Relaxed surfaces of MnTePd (F-43m)

Miller indices refer to the conventional cell with roughly a = 6.3 Å. A slab's termination, or an adsorbate's site, needn't be the most stable one. Unless it was free, the lattice is the bulk crystal's, which may come from another functional.

A (100) slab (16 Mn, 16 Pd and 16 Te atoms, net moment 0.4 μB), relaxed in r2SCAN with the first 24 atoms held:
48
Lattice="8.9098 0 0 0 8.9354 0 0 0 25.3207" pbc="T T F"
Mn 2.227 2.226 10.295
Mn 6.682 2.226 10.295
Te 0 4.445 10.304
Te 4.455 4.445 10.304
Mn 2.227 6.693 10.295
Mn 6.682 6.693 10.295
Te 0 8.913 10.304
Te 4.455 8.913 10.304
Pd 0 2.22 11.872
Pd 4.455 2.22 11.872
Pd 0 6.687 11.872
Pd 4.455 6.687 11.872
Mn 0 4.447 13.449
Mn 4.455 4.447 13.449
Mn 0 8.914 13.449
Mn 4.455 8.914 13.449
Te 2.227 2.199 13.459
Te 6.682 2.199 13.459
Te 2.227 6.666 13.459
Te 6.682 6.666 13.459
Pd 2.227 4.441 15.026
Pd 6.682 4.441 15.026
Pd 2.227 8.908 15.026
Pd 6.682 8.908 15.026
Te 2.227 2.274 7.008
Te 6.69 2.274 7.012
Te 2.222 6.742 7.003
Te 6.687 6.741 7.004
Mn 0.003 0.701 7.464
Mn 4.456 0.716 7.468
Mn 0 5.17 7.464
Mn 4.454 5.194 7.474
Pd 2.226 4.456 8.732
Pd 6.681 4.458 8.732
Pd 2.229 8.919 8.727
Pd 6.682 8.92 8.726
Mn 3.561 6.605 16.023
Mn 8.617 5.955 16.167
Mn 2.498 2.219 16.477
Mn 6.447 2.199 16.491
Pd 0.021 3.386 16.643
Te 8.901 0.579 16.704
Pd 4.43 4.194 16.673
Pd 6.098 6.747 16.664
Te 4.514 0.161 16.859
Pd 1.433 7.373 17.303
Te 2.059 4.834 17.8
Te 6.733 4.52 17.961

A (110) slab (10 Mn, 10 Pd and 10 Te atoms), relaxed in r2SCAN:
30
Lattice="7.7161 0 0 2.572 7.3062 0 0 0 23.1898" pbc="T T F"
Te 2.606 1.845 6.957
Te 7.75 5.498 6.957
Pd 7.794 2.797 7.36
Pd 5.222 6.45 7.36
Mn 0.222 0.158 7.497
Mn 5.366 3.812 7.497
Te 6.348 1.76 9.348
Te 3.776 5.413 9.348
Mn 3.849 0 9.414
Pd 3.761 2.675 9.377
Mn 8.993 3.653 9.414
Pd 8.905 6.328 9.377
Te 2.479 1.756 11.595
Pd 7.609 2.668 11.595
Mn 5.051 3.586 11.595
Te 7.624 5.409 11.595
Pd 5.037 6.321 11.595
Mn 10.195 7.239 11.595
Mn 3.849 0 13.775
Te 6.348 1.76 13.842
Pd 3.761 2.675 13.813
Mn 8.993 3.653 13.775
Te 3.776 5.413 13.842
Pd 8.905 6.328 13.813
Mn 0.222 0.158 15.693
Mn 5.366 3.812 15.693
Pd 7.794 2.797 15.83
Pd 5.222 6.45 15.83
Te 2.606 1.845 16.232
Te 7.75 5.498 16.232

A (331) slab (8 Mn, 8 Pd and 8 Te atoms, net moment 0.4 μB), relaxed in r2SCAN with the first 10 atoms held:
24
Lattice="4.4549 0 0 2.2274 9.7328 0 0 0 25.1293" pbc="T T F"
Pd 2.227 5.653 10.399
Te 4.455 4.105 10.749
Mn 4.455 1.047 11.484
Pd 4.455 9.245 11.847
Te 2.227 7.697 12.197
Mn 2.227 4.639 12.932
Pd 4.455 3.104 13.295
Te 2.227 1.556 13.645
Mn 4.455 8.231 14.38
Pd 2.227 6.696 14.743
Te 2.227 6.388 7.684
Mn 2.227 9.298 7.73
Pd 4.455 7.958 7.83
Mn 2.227 3.613 8.692
Pd 4.455 2.065 8.959
Te 2.227 0.544 9.216
Mn 4.455 7.081 10.215
Te 4.455 5.193 14.976
Mn 4.455 1.791 15.88
Pd 2.227 0.425 16.141
Te 2.227 8.614 16.665
Mn 2.227 5.316 17.011
Pd 4.455 3.947 17.275
Te 2.227 2.618 18.003

A (210) slab (16 Mn, 16 Pd and 16 Te atoms), relaxed in r2SCAN with the first 16 atoms held:
48
Lattice="7.7457 0 0 2.5622 11.5047 0 0 0 25.5577" pbc="T T F"
Mn 1.286 0.576 11.367
Te 7.72 3.456 11.372
Mn 6.44 6.328 11.367
Te 5.128 9.208 11.372
Pd 5.152 4.028 12.072
Pd 2.561 9.78 12.072
Te 3.847 1.731 12.781
Mn 2.567 4.603 12.777
Te 9.001 7.483 12.781
Mn 7.721 10.356 12.777
Pd 1.279 2.303 13.481
Pd 6.433 8.055 13.481
Te 7.72 0.006 14.19
Mn 6.44 2.878 14.186
Te 5.128 5.758 14.19
Mn 3.848 8.631 14.186
Te 3.848 8.512 7.173
Mn 2.989 10.905 7.783
Pd 8.851 9.028 8.163
Te 2.583 0.92 8.262
Pd 3.603 3.256 8.313
Te 7.689 6.619 8.43
Mn 6.198 9.667 8.503
Mn 1.183 4.082 8.771
Pd 7.856 1.659 9.328
Pd 5.21 7.43 9.371
Mn 2.656 7.959 9.928
Te 8.885 10.968 9.915
Te 3.879 5.174 9.968
Mn 5.203 2.235 10.084
Pd 3.763 0.025 10.648
Pd 1.3 5.802 10.743
Pd 5.129 0.683 14.936
Pd 2.533 6.448 14.877
Mn 2.514 0.854 15.539
Mn 7.634 6.788 15.489
Te 1.234 4.12 15.569
Te 6.698 9.724 15.701
Pd 6.38 4.447 16.226
Pd 9.103 8.687 16.348
Pd 3.867 10.13 16.252
Mn 3.805 4.978 16.751
Mn 9.239 11.212 16.935
Te 5.079 2.284 17.242
Pd 2.465 2.685 17.381
Te 3.402 7.572 17.452
Mn 7.669 2.72 17.819
Te 1.208 0.459 18.419
